Relaxed point defects in Tm2PbTe (R-3m)

Each is one defect in a periodic cell, named by the atoms that it adds and removes. Nearby atoms may have rearranged, and its site needn't be the most stable one. Unless it was free, the lattice is the bulk crystal's, which may come from another functional.

One Te vacancy (Pb12Te11Tm24), relaxed in r2SCAN+rVV10:
47
Lattice="-8.6661 2.5017 -7.0796 -2.1665 -8.756 -7.0796 10.8327 -23.7662 14.1591" pbc="T T T"
Te -8.667 -7.504 -10.619
Tm -6.501 -13.758 -8.743
Tm -6.501 -6.253 -8.74
Tm -8.666 -2.504 -8.74
Pb -4.336 -12.533 -7.061
Pb -6.522 -8.746 -7.061
Tm -4.334 -15.031 -5.387
Tm -2.167 -11.256 -5.419
Tm -4.331 -7.507 -5.419
Tm -6.487 -3.745 -5.434
Te -2.167 -21.263 -3.54
Te -2.164 -13.76 -3.546
Te -4.334 -10.007 -3.546
Te -2.166 -6.256 -3.54
Te -4.333 -2.502 -3.54
Tm 0 -20.01 -1.672
Tm -2.186 -16.273 -1.704
Tm 0 -12.511 -1.663
Tm -2.169 -8.757 -1.661
Tm -2.179 -1.258 -1.645
Pb 0.028 -22.499 0.018
Pb 2.173 -18.77 0.021
Pb -0.028 -15.026 -0.018
Pb -2.169 -11.248 0.021
Pb -0.008 -7.51 0.022
Tm 2.169 -28.768 1.661
Tm 2.186 -21.253 1.704
Tm 0 -17.515 1.672
Tm 2.152 -13.768 1.651
Tm -0.018 -9.997 1.693
Te 4.334 -27.518 3.546
Te 2.164 -23.766 3.546
Te 2.167 -16.262 3.54
Te 2.167 -8.753 3.534
Tm 6.515 -26.259 5.428
Tm 4.334 -22.495 5.387
Tm 2.185 -18.772 5.387
Tm 4.336 -15.012 5.407
Pb 6.522 -28.779 7.061
Pb 4.336 -24.993 7.061
Pb 2.175 -21.26 7.058
Pb 6.493 -21.257 7.059
Pb 4.336 -17.521 7.059
Tm 8.666 -27.517 8.743
Tm 6.501 -23.768 8.743
Tm 6.497 -16.259 8.752
Te 8.665 -22.518 10.625
